Relaxed surfaces of Sr2IrO4 (I4/mmm)

Miller indices refer to the conventional cell with roughly a = 3.9 Å, c = 12.6 Å. A slab's termination, or an adsorbate's site, needn't be the most stable one. Unless it was free, the lattice is the bulk crystal's, which may come from another functional.

A (001) slab (2 Ir, 8 O and 4 Sr atoms, net moment 1.7 μB), relaxed in r2SCAN:
14
Lattice="3.9129 0 0 0 3.9129 0 0 0 25.8443" pbc="T T F"
O 0 0 7.699
Sr 1.956 1.956 7.928
Ir 0 0 9.744
O 1.956 0 9.725
O 0 1.956 9.725
Sr 1.956 1.956 11.608
O 0 0 11.819
O 1.956 1.956 14.026
Sr 0 0 14.237
O 1.956 0 16.119
O 0 1.956 16.119
Ir 1.956 1.956 16.101
Sr 0 0 17.916
O 1.956 1.956 18.145

A (110) slab (4 Ir, 16 O and 8 Sr atoms, net moment 3 μB), relaxed in r2SCAN with the first 12 atoms held:
28
Lattice="5.5336 0 0 -2.7668 6.3281 0 0 0 26.4672" pbc="T T F"
Ir 2.767 0 11.85
Sr 0 1.848 11.85
O 2.767 2.058 11.85
O 0 4.27 11.85
Sr 2.767 4.48 11.85
O 1.383 0 13.234
O 4.15 0 13.234
Ir 0 0 14.617
Sr 2.767 1.848 14.617
O 0 2.058 14.617
O 2.767 4.27 14.617
Sr 0 4.48 14.617
O 1.198 0 7.774
Ir 5.229 0 8.823
O -0.28 1.974 9.049
O 2.487 4.354 9.049
Sr 2.466 1.825 9.074
Sr -0.301 4.503 9.074
O 3.954 0 10.29
O 1.346 0 10.597
O 4.113 0 15.87
O 1.187 0 16.177
Sr -0.301 1.825 17.393
O 2.487 1.974 17.419
O -0.28 4.354 17.419
Sr 2.466 4.503 17.393
Ir 2.462 0 17.644
O 3.965 0 18.693

A (211) slab (6 Ir, 24 O and 12 Sr atoms, net moment 7.7 μB), relaxed in r2SCAN with the first 16 atoms held:
42
Lattice="6.9065 0 0 -3.3252 8.0929 0 0 0 25.5472" pbc="T T F"
Sr 1.888 6.451 10.914
O 5.244 3.101 11.167
Sr -1.632 7.843 11.42
O 3.912 0.662 11.752
Ir 5.798 1.436 12.033
O 4.135 5.483 12.033
O 0.777 2.211 12.315
Sr 2.996 3.123 12.647
O 3.027 7.865 12.9
Sr -0.524 4.514 13.153
O 1.696 5.426 13.485
O 5.244 2.155 13.767
Ir 3.581 6.201 13.767
O -1.439 6.976 14.049
Sr 0.78 7.888 14.38
O 4.135 4.537 14.634
O -0.572 1.543 7.686
Sr -0.616 6.502 8.179
O 1.594 7.409 8.516
Ir 3.459 8.054 8.454
O -1.56 4.077 8.611
O 1.854 0.623 8.783
Sr 4.115 1.729 9.093
O 4.064 6.415 9.421
Sr 0.597 2.961 9.605
O 2.835 3.889 10.113
Ir 4.658 4.738 10.231
O -0.314 0.796 10.387
O -0.389 5.602 10.534
Sr 0.652 1.267 14.738
O 2.861 2.129 15.341
Ir 4.747 2.968 15.719
O -0.346 3.786 15.726
O 3.012 6.607 15.668
Sr 1.915 4.516 15.971
Sr -1.583 6.006 16.493
O 0.607 7.322 16.789
Ir 2.526 8.022 16.875
O 0.871 0.272 17.065
O 5.302 1.685 17.201
O 3.919 3.829 17.237
Sr 2.926 1.308 17.634

A (100) slab (6 Ir, 24 O and 12 Sr atoms, net moment 9.8 μB), relaxed in r2SCAN with the first 14 atoms held:
42
Lattice="3.9129 0 0 0 12.6561 0 0 0 25.1821" pbc="T T F"
Ir 0 0 11.613
O 1.956 0 11.613
O 0 2.058 11.613
Sr 0 4.48 11.613
O 1.956 6.328 11.613
Sr 0 8.176 11.613
O 0 10.598 11.613
O 0 0 13.569
Sr 1.956 1.848 13.569
O 1.956 4.27 13.569
O 0 6.328 13.569
Ir 1.956 6.328 13.569
O 1.956 8.386 13.569
Sr 1.956 10.808 13.569
Ir 0 0 7.263
O 1.956 0 7.377
O 1.956 6.328 7.526
O 0 1.915 7.631
O 0 10.742 7.631
Sr 0 4.459 7.832
Sr 0 8.197 7.832
Sr 1.956 1.722 9.45
O 1.956 4.237 9.5
Ir 1.956 6.328 9.544
O 1.956 8.419 9.5
Sr 1.956 10.934 9.45
O 0 6.328 9.629
O 0 0 9.75
O 1.956 6.328 15.432
Ir 0 0 15.638
O 1.956 0 15.554
O 0 2.091 15.682
Sr 0 4.606 15.732
Sr 0 8.05 15.732
O 0 10.565 15.682
Sr 1.956 1.869 17.35
Sr 1.956 10.787 17.35
O 1.956 4.414 17.551
O 1.956 8.243 17.551
O 0 0 17.656
O 0 6.328 17.805
Ir 1.956 6.328 17.919
